Relaxed crystal structures

Ag12Al17 (I-43m), relaxed in r2SCAN:
{"group": "I-43m", "cell": {"a": 9.93}, "sites": [["Ag", "24g", 0.0978, 0.0978, 0.2961], ["Al", "2a", 0, 0, 0], ["Al", "8c", 0.3333, 0.3333, 0.3333], ["Al", "24g", 0.1365, 0.1365, 0.5545]]}

Cu12Al17 (I-43m), relaxed in r2SCAN:
{"group": "I-43m", "cell": {"a": 9.261}, "sites": [["Cu", "24g", 0.0932, 0.0932, 0.2856], ["Al", "2a", 0, 0, 0], ["Al", "8c", 0.3322, 0.3322, 0.3322], ["Al", "24g", 0.1408, 0.1408, 0.5467]]}

Li5Cu12Al12 (I-43m), relaxed in r2SCAN:
{"group": "I-43m", "cell": {"a": 9.217}, "sites": [["Cu", "24g", 0.0959, 0.0959, 0.2878], ["Li", "2a", 0, 0, 0], ["Li", "8c", 0.3374, 0.3374, 0.3374], ["Al", "24g", 0.1407, 0.1407, 0.5526]]}

Mg5Cu12Al12 (I-43m), relaxed in r2SCAN:
{"group": "I-43m", "cell": {"a": 9.379}, "sites": [["Cu", "24g", 0.0958, 0.0958, 0.2873], ["Mg", "2a", 0, 0, 0], ["Mg", "8c", 0.3258, 0.3258, 0.3258], ["Al", "24g", 0.1406, 0.1406, 0.5409]]}

Li5Be12Al12 (I-43m), relaxed in r2SCAN:
{"group": "I-43m", "cell": {"a": 8.992}, "sites": [["Be", "24g", 0.0924, 0.0924, 0.2825], ["Li", "2a", 0, 0, 0], ["Li", "8c", 0.3373, 0.3373, 0.3373], ["Al", "24g", 0.143, 0.143, 0.5497]]}

Au17Al12 (I-43m), relaxed in PBEsol:
{"group": "I-43m", "cell": {"a": 9.861}, "sites": [["Al", "24g", 0.0994, 0.0994, 0.2921], ["Au", "2a", 0, 0, 0], ["Au", "8c", 0.3437, 0.3437, 0.3437], ["Au", "24g", 0.1359, 0.1359, 0.559]]}

Al25Si4 (I-43m), relaxed in r2SCAN:
{"group": "I-43m", "cell": {"a": 9.806}, "sites": [["Al", "24g", 0.095, 0.095, 0.2864], ["Al", "2a", 0, 0, 0], ["Si", "8c", 0.3449, 0.3449, 0.3449], ["Al", "24g", 0.1376, 0.1376, 0.557]]}

Al (I-43m), no spin, relaxed in r2SCAN:
{"group": "I-43m", "cell": {"a": 9.826}, "sites": [["Al", "24g", 0.0945, 0.0945, 0.2853], ["Al", "2a", 0, 0, 0], ["Al", "8c", 0.33, 0.33, 0.33], ["Al", "24g", 0.1377, 0.1377, 0.5499]]}

LiCu12Al16 (I-43m), relaxed in r2SCAN:
{"group": "I-43m", "cell": {"a": 9.246}, "sites": [["Cu", "24g", 0.0945, 0.0945, 0.2866], ["Li", "2a", 0, 0, 0], ["Al", "8c", 0.3382, 0.3382, 0.3382], ["Al", "24g", 0.1399, 0.1399, 0.5492]]}

LiCu12Al16 (I-43m), relaxed in PBEsol:
{"group": "I-43m", "cell": {"a": 9.253}, "sites": [["Cu", "24g", 0.0947, 0.0947, 0.287], ["Li", "2a", 0, 0, 0], ["Al", "8c", 0.3422, 0.3422, 0.3422], ["Al", "24g", 0.1396, 0.1396, 0.5511]]}

Li4RuBe12Al12 (I-43m), relaxed in r2SCAN:
{"group": "I-43m", "cell": {"a": 8.917}, "sites": [["Be", "24g", 0.0892, 0.0892, 0.2714], ["Ru", "2a", 0, 0, 0], ["Li", "8c", 0.3307, 0.3307, 0.3307], ["Al", "24g", 0.144, 0.144, 0.5438]]}

Sc5Cu12Al12 (I-43m), relaxed in PBEsol:
{"group": "I-43m", "cell": {"a": 9.439}, "sites": [["Cu", "24g", 0.0923, 0.0923, 0.2858], ["Sc", "2a", 0, 0, 0], ["Sc", "8c", 0.32, 0.32, 0.32], ["Al", "24g", 0.1465, 0.1465, 0.533]]}
